Relaxed structures: Fm-3m Ir2P(100) on Pnma SrRuO3(010)

2 cells of Ir2P(100) on 1 of SrRuO3(010), with [010] along [100]; the film is strained by +0.7% and +0.0% in the plane and +0.0% along its normal. The learned potential PET-MAD placed the film on the substrate, for up to three pairs of terminations. DFT then relaxed up to 6 Å on each side of the interface, with the rest of the substrate held and the rest of the film rigid, and the same atoms of each slab alone.

The interface (20 Ir, 18 O, 10 P, 6 Ru and 6 Sr atoms), relaxed in r2SCAN+rVV10:
60
Lattice="5.5315 0 0 0 5.5681 0 0 0 38.4" pbc="T T F"
Sr 2.642 0.018 7.145
Sr 5.408 2.766 7.145
O 2.786 3.092 7.145
O 0.02 5.261 7.145
O 3.987 1.23 8.882
O 1.221 1.554 8.882
Ru 0 0 9.107
Ru 2.766 2.784 9.107
O 4.31 4.014 9.332
O 1.545 4.338 9.332
O 5.511 0.307 11.069
O 2.745 2.476 11.069
Sr 0.124 2.802 11.069
Sr 2.889 5.55 11.069
O 4.311 4.004 12.821
O 1.545 4.348 12.821
Ru 5.522 0.014 13.008
Ru 2.756 2.77 13.008
O 3.979 1.229 13.255
O 1.214 1.555 13.255
Sr 2.645 0.001 14.97
Sr 5.41 2.784 14.97
O 2.755 3.052 14.997
O 5.521 5.301 14.996
O 3.874 1.154 16.861
O 1.108 1.631 16.862
Ru 2.731 2.796 16.962
O 4.364 3.92 17.043
O 1.599 4.434 17.043
Ru 5.497 5.558 16.962
Ir 3.99 1.287 18.977
Ir 1.224 1.5 18.977
Ir 4.017 4.071 19.055
Ir 1.251 4.284 19.054
P 2.637 0.013 20.339
P 5.403 2.776 20.339
Ir 1.279 1.372 21.714
Ir 4.045 1.417 21.714
Ir 1.195 4.154 21.749
Ir 3.961 4.204 21.749
P 5.391 0.007 23.128
P 2.626 2.783 23.128
Ir 1.247 1.395 24.503
Ir 4.013 1.395 24.503
Ir 1.247 4.179 24.503
Ir 4.013 4.179 24.503
P 2.63 0.003 25.886
P 5.396 2.787 25.886
Ir 1.248 1.394 27.253
Ir 4.014 1.393 27.253
Ir 1.248 4.177 27.253
Ir 4.014 4.178 27.253
P 5.398 0.003 28.632
P 2.632 2.787 28.632
Ir 1.249 1.393 30.015
Ir 4.016 1.394 30.015
Ir 1.25 4.178 30.015
Ir 4.015 4.178 30.015
P 2.632 0.001 31.253
P 5.397 2.785 31.253

The strained slab of Fm-3m Ir2P(100) alone (20 Ir and 10 P atoms), relaxed in r2SCAN+rVV10:
30
Lattice="5.5315 0 0 0 5.5681 0 0 0 25.6" pbc="T T F"
Ir 0.935 1.086 6.686
Ir 3.702 1.707 6.686
Ir 1.548 3.871 6.686
Ir 4.315 4.492 6.686
P 2.624 0.005 7.957
P 5.39 2.789 7.957
Ir 1.216 1.373 9.37
Ir 3.982 1.421 9.37
Ir 1.266 4.157 9.37
Ir 4.032 4.205 9.37
P 5.389 0.005 10.753
P 2.623 2.789 10.753
Ir 1.24 1.397 12.112
Ir 4.006 1.397 12.112
Ir 1.24 4.181 12.112
Ir 4.006 4.181 12.112
P 2.623 0.005 13.495
P 5.389 2.789 13.495
Ir 1.241 1.396 14.862
Ir 4.007 1.395 14.863
Ir 1.241 4.179 14.863
Ir 4.007 4.18 14.862
P 5.391 0.005 16.241
P 2.625 2.789 16.241
Ir 1.242 1.395 17.624
Ir 4.009 1.395 17.624
Ir 1.243 4.179 17.624
Ir 4.008 4.179 17.624
P 2.625 0.003 18.862
P 5.39 2.787 18.862
